Relaxed crystal structures

Zr2SiC (P63/mmc), relaxed in r2SCAN:
{"group": "P6_3/mmc", "cell": {"a": 3.325, "c": 13.546}, "sites": [["Zr", "4f", "1/3", "2/3", 0.5952], ["C", "2a", 0, 0, 0], ["Si", "2c", "1/3", "2/3", 0.25]]}

ZrMoC2 (P63/mmc), relaxed in r2SCAN:
{"group": "P6_3/mmc", "cell": {"a": 3.151, "c": 10.629}, "sites": [["C", "4f", "1/3", "2/3", 0.6323], ["Zr", "2a", 0, 0, 0], ["Mo", "2c", "1/3", "2/3", 0.25]]}

HfZrN2 (P63/mmc), no spin, relaxed in r2SCAN:
{"group": "P6_3/mmc", "cell": {"a": 3.191, "c": 10.727}, "sites": [["N", "4f", "1/3", "2/3", 0.6214], ["Zr", "2a", 0, 0, 0], ["Hf", "2c", "1/3", "2/3", 0.25]]}

ZrN (P63/mmc), no spin, relaxed in r2SCAN:
{"group": "P6_3/mmc", "cell": {"a": 3.216, "c": 10.966}, "sites": [["Zr", "4f", "1/3", "2/3", 0.6172], ["N", "2a", 0, 0, 0], ["N", "2c", "1/3", "2/3", 0.25]]}
